Relaxed surfaces of TaN2H2 (R3m)

Miller indices refer to the conventional cell with roughly a = 3.0 Å, c = 17.6 Å. A slab's termination, or an adsorbate's site, needn't be the most stable one. Unless it was free, the lattice is the bulk crystal's, which may come from another functional.

A (0001) slab (8 H, 8 N and 4 Ta atoms), relaxed in r2SCAN+rVV10 with the first 12 atoms held:
20
Lattice="3.0787 0 0 -1.5394 2.6662 0 0 0 35.2883" pbc="T T F"
H 0 1.777 11.862
H 1.539 0.889 12.775
N 1.539 0.889 13.791
Ta 0 1.777 14.982
N 1.539 0.889 16.172
H 1.539 0.889 17.188
H 0 0 18.101
N 0 0 19.116
Ta 1.539 0.889 20.308
N 0 0 21.498
H 0 0 22.513
H 0 1.777 23.426
H 0 1.777 7.453
N 0 1.777 8.467
Ta 0 0 9.656
N 0 1.777 10.847
N 0 1.777 24.441
Ta 0 0 25.633
N 0 1.777 26.821
H 0 1.777 27.836

A (1 0 -1 10) slab (32 H, 32 N and 16 Ta atoms), relaxed in r2SCAN+rVV10 with the first 34 atoms held:
80
Lattice="3.0787 0 0 0 20.7216 0 0 0 28.2777" pbc="T T F"
N 0 2.437 11.734
N 0 12.798 11.734
N 0 8.236 12.432
N 0 18.597 12.432
H 0 1.916 12.605
H 0 12.277 12.605
H 1.539 0.684 12.932
H 1.539 11.045 12.932
Ta 1.539 6.862 12.996
Ta 1.539 17.223 12.996
N 1.539 4.725 13.105
N 1.539 15.085 13.105
N 1.539 0.162 13.803
N 1.539 10.523 13.803
H 1.539 4.203 13.976
H 1.539 14.564 13.976
H 0 2.971 14.302
H 0 13.332 14.302
Ta 0 9.149 14.367
Ta 0 19.51 14.367
N 0 7.012 14.475
N 0 17.372 14.475
N 0 2.449 15.173
N 0 12.81 15.173
H 0 6.49 15.346
H 0 16.851 15.346
Ta 1.539 1.075 15.737
H 1.539 5.258 15.673
Ta 1.539 11.436 15.737
H 1.539 15.619 15.673
N 1.539 9.299 15.846
N 1.539 19.66 15.846
N 1.539 4.736 16.543
N 1.539 15.097 16.543
H 1.539 2.028 7.43
H 1.539 12.389 7.43
N 1.539 1.365 8.197
N 1.539 11.726 8.197
H 0 4.171 8.811
H 0 14.532 8.811
Ta 0 0.227 8.995
Ta 0 10.588 8.995
N 0 3.663 9.688
N 0 14.024 9.688
H 1.539 6.488 10.198
H 1.539 16.849 10.198
Ta 1.539 2.31 10.267
Ta 1.539 12.67 10.267
N 1.539 0.035 10.37
N 1.539 10.396 10.371
N 1.539 5.961 11.066
N 1.539 16.321 11.066
H 1.539 9.988 11.302
H 1.539 20.349 11.302
H 0 8.7 11.53
H 0 19.061 11.53
Ta 0 4.58 11.621
Ta 0 14.941 11.621
H 1.539 8.786 16.72
H 1.539 19.146 16.72
Ta 0 3.339 17.106
Ta 0 13.699 17.106
N 0 1.224 17.21
H 0 7.917 17.179
N 0 11.585 17.21
H 0 18.277 17.178
N 0 7.065 17.72
N 0 17.425 17.72
H 0 0.706 18.082
H 0 11.067 18.082
Ta 1.539 5.85 18.361
Ta 1.539 16.21 18.361
N 1.539 3.512 18.512
N 1.539 13.873 18.512
H 1.539 3.094 19.438
H 1.539 13.454 19.438
N 0 5.538 19.638
N 0 15.898 19.639
H 0 4.662 20.152
H 0 15.023 20.153
